Relaxed structures: Fm-3m Pt(110) on I-42d CuGaSe2(110)

4 cells of Pt(110) on 1 of CuGaSe2(110), with [1-11] along [1-11]; the film is strained by +0.5% and −0.8% in the plane and +0.4% along its normal. The learned potential PET-MAD placed the film on the substrate, for up to three pairs of terminations. DFT then relaxed up to 6 Å on each side of the interface, with the rest of the substrate held and the rest of the film rigid, and the same atoms of each slab alone.

The interface (Cu12Ga12Pt36Se24), relaxed in r2SCAN+rVV10:
84
Lattice="6.7912 0 0 -2.1829 6.4309 0 0 0 48" pbc="T T F"
Se 3.39 2.473 6.576
Se -1.146 5.7 6.918
Ga 3.076 0.388 7.497
Cu 5.298 3.41 7.522
Cu 2.5 3.028 8.718
Ga 6.724 0.004 8.915
Se 0.098 2.423 8.931
Se 2.306 5.522 8.926
Se 3.437 2.401 10.862
Ga -1.067 3.226 10.886
Se -1.071 5.647 10.906
Cu 1.205 6.423 10.871
Se 2.343 5.639 12.849
Cu 0 0 12.865
Se 0.021 2.399 12.88
Ga 2.304 3.215 12.865
Ga 3.396 0 14.843
Cu -1.091 3.215 14.843
Se -1.07 5.615 14.827
Se 3.435 2.424 14.858
Ga 0 0 16.821
Se 0.039 2.424 16.805
Cu 2.304 3.215 16.821
Se 2.326 5.615 16.836
Cu 3.396 0 18.799
Se 3.417 2.399 18.783
Ga -1.091 3.215 18.799
Se -1.052 5.639 18.814
Cu 0 0 20.776
Se 0.021 2.399 20.792
Ga 2.304 3.215 20.776
Se 2.343 5.639 20.761
Se -1.07 5.615 22.739
Ga 3.396 0 22.754
Se 3.435 2.424 22.77
Cu -1.091 3.215 22.754
Se 0.055 2.425 24.663
Se 2.367 5.58 24.7
Ga 0.038 0.009 24.759
Cu 2.312 3.187 24.763
Cu 3.298 0.081 26.47
Ga 5.597 3.229 26.569
Se 3.377 2.416 26.828
Se -1.099 5.669 26.781
Se 0.292 2.683 28.41
Se 2.353 5.67 28.433
Cu 6.582 0.37 28.925
Ga 3.557 2.456 29.353
Pt 3.567 0.094 30.438
Pt 1.376 1.654 30.45
Pt -0.998 3.201 30.39
Pt 3.579 4.8 30.367
Pt -0.935 5.646 31.726
Pt 5.843 0.827 31.79
Pt 1.28 4.083 31.794
Pt 3.56 2.483 31.911
Pt 3.499 0.041 33.188
Pt 1.264 1.644 33.221
Pt -0.953 3.281 33.192
Pt 3.586 4.901 33.192
Pt 5.78 0.861 34.587
Pt 3.551 2.469 34.605
Pt 1.311 4.075 34.59
Pt -0.94 5.676 34.581
Pt 3.52 0.053 35.992
Pt 1.277 1.661 35.992
Pt -0.967 3.269 35.992
Pt 3.581 4.877 35.992
Pt 5.796 0.858 37.359
Pt 3.552 2.465 37.359
Pt 1.309 4.073 37.359
Pt -0.935 5.681 37.359
Pt 3.525 0.055 38.746
Pt 1.281 1.663 38.746
Pt -0.962 3.27 38.746
Pt 3.586 4.878 38.746
Pt 5.804 0.86 40.249
Pt 3.56 2.467 40.249
Pt 1.317 4.075 40.249
Pt -0.927 5.683 40.249
Pt 3.533 0.056 41.428
Pt 1.29 1.663 41.428
Pt -0.954 3.271 41.428
Pt 3.594 4.879 41.428

The strained slab of Fm-3m Pt(110) alone (Pt36), relaxed in r2SCAN+rVV10:
36
Lattice="6.7912 0 0 -2.1829 6.4309 0 0 0 24" pbc="T T F"
Pt 3.54 0.028 6.597
Pt 1.296 1.635 6.597
Pt -0.947 3.243 6.597
Pt 3.601 4.851 6.597
Pt 5.813 0.831 7.747
Pt 3.569 2.439 7.747
Pt 1.326 4.047 7.747
Pt -0.918 5.654 7.747
Pt 3.534 0.027 9.268
Pt 1.291 1.635 9.268
Pt -0.953 3.243 9.268
Pt 3.595 4.85 9.268
Pt 5.806 0.831 10.603
Pt 3.563 2.438 10.603
Pt 1.32 4.046 10.603
Pt -0.924 5.654 10.603
Pt 3.532 0.027 12.008
Pt 1.289 1.635 12.008
Pt -0.955 3.242 12.008
Pt 3.593 4.85 12.008
Pt 5.808 0.831 13.375
Pt 3.564 2.439 13.375
Pt 1.321 4.046 13.375
Pt -0.923 5.654 13.375
Pt 3.537 0.028 14.762
Pt 1.293 1.636 14.762
Pt -0.95 3.244 14.762
Pt 3.598 4.851 14.762
Pt 5.816 0.833 16.264
Pt 3.572 2.441 16.264
Pt 1.329 4.048 16.264
Pt -0.915 5.656 16.264
Pt 3.545 0.029 17.443
Pt 1.302 1.637 17.443
Pt -0.942 3.245 17.443
Pt 3.606 4.852 17.443
